Relaxed structures: Y2Ga2Se

Biaxial strain was applied to Y2Ga2Se in the (0001) plane. Positive strain is tensile. Indices refer to the conventional cell of the ordered crystal (R-3m). The atoms and the rest of the lattice relaxed, so that the only stress is the imposed one.

Y2Ga2Se (R-3m), relaxed in PBEsol (GPAW):
{"group": "R-3m", "cell": {"a": 4.105, "c": 22.123}, "sites": [["Ga", "6c", 0, 0, 0.1794], ["Se", "3a", 0, 0, 0], ["Y", "6c", 0, 0, 0.4079]]}

Y2Ga2Se (R-3m), relaxed in LDA (SIESTA):
{"group": "R-3m", "cell": {"a": 4.058, "c": 22.109}, "sites": [["Ga", "6c", 0, 0, 0.1796], ["Se", "3a", 0, 0, 0], ["Y", "6c", 0, 0, 0.4089]]}

Y2Ga2Se (R-3m), -3% biaxial strain in the (0001) plane, relaxed in r2SCAN (VASP):
{"group": "R-3m", "cell": {"a": 3.987, "c": 23.399}, "sites": [["Ga", "6c", 0, 0, 0.1802], ["Se", "3a", 0, 0, 0], ["Y", "6c", 0, 0, 0.4103]]}

Y2Ga2Se (R-3m), -3% biaxial strain in the (0001) plane, relaxed in PBEsol (GPAW):
{"group": "R-3m", "cell": {"a": 3.982, "c": 22.774}, "sites": [["Ga", "6c", 0, 0, 0.1802], ["Se", "3a", 0, 0, 0], ["Y", "6c", 0, 0, 0.4086]]}

Y2Ga2Se (R-3m), -1.5% biaxial strain in the (0001) plane, relaxed in r2SCAN (VASP):
{"group": "R-3m", "cell": {"a": 4.048, "c": 23.128}, "sites": [["Ga", "6c", 0, 0, 0.18], ["Se", "3a", 0, 0, 0], ["Y", "6c", 0, 0, 0.4101]]}

Y2Ga2Se (R-3m), -1.5% biaxial strain in the (0001) plane, relaxed in PBEsol (GPAW):
{"group": "R-3m", "cell": {"a": 4.043, "c": 22.446}, "sites": [["Ga", "6c", 0, 0, 0.1798], ["Se", "3a", 0, 0, 0], ["Y", "6c", 0, 0, 0.4083]]}

Y2Ga2Se (R-3m), +1.5% biaxial strain in the (0001) plane, relaxed in r2SCAN (VASP):
{"group": "R-3m", "cell": {"a": 4.172, "c": 22.616}, "sites": [["Ga", "6c", 0, 0, 0.18], ["Se", "3a", 0, 0, 0], ["Y", "6c", 0, 0, 0.4097]]}

Y2Ga2Se (R-3m), +1.5% biaxial strain in the (0001) plane, relaxed in PBEsol (GPAW):
{"group": "R-3m", "cell": {"a": 4.166, "c": 21.814}, "sites": [["Ga", "6c", 0, 0, 0.1792], ["Se", "3a", 0, 0, 0], ["Y", "6c", 0, 0, 0.4074]]}

Y2Ga2Se (R-3m), +3% biaxial strain in the (0001) plane, relaxed in r2SCAN (VASP):
{"group": "R-3m", "cell": {"a": 4.233, "c": 22.369}, "sites": [["Ga", "6c", 0, 0, 0.1803], ["Se", "3a", 0, 0, 0], ["Y", "6c", 0, 0, 0.4094]]}

Y2Ga2Se (R-3m), +3% biaxial strain in the (0001) plane, relaxed in PBEsol (GPAW):
{"group": "R-3m", "cell": {"a": 4.228, "c": 21.511}, "sites": [["Ga", "6c", 0, 0, 0.1792], ["Se", "3a", 0, 0, 0], ["Y", "6c", 0, 0, 0.407]]}

Y2Ga2Se (R-3m), +3% biaxial strain in the (0001) plane, relaxed in LDA (SIESTA):
{"group": "R-3m", "cell": {"a": 4.18, "c": 21.523}, "sites": [["Ga", "6c", 0, 0, 0.1797], ["Se", "3a", 0, 0, 0], ["Y", "6c", 0, 0, 0.4081]]}

Y2Ga2Se (R-3m), +3% biaxial strain in the (0001) plane, other dimensions held, relaxed in r2SCAN (VASP):
{"group": "R-3m", "cell": {"a": 4.233, "c": 22.865}, "sites": [["Ga", "6c", 0, 0, 0.1806], ["Se", "3a", 0, 0, 0], ["Y", "6c", 0, 0, 0.4101]]}

Y2Ga2Se (R-3m), +3% biaxial strain in the (0001) plane, other dimensions held, relaxed in PBEsol (GPAW):
{"group": "R-3m", "cell": {"a": 4.228, "c": 22.122}, "sites": [["Ga", "6c", 0, 0, 0.1798], ["Se", "3a", 0, 0, 0], ["Y", "6c", 0, 0, 0.4078]]}
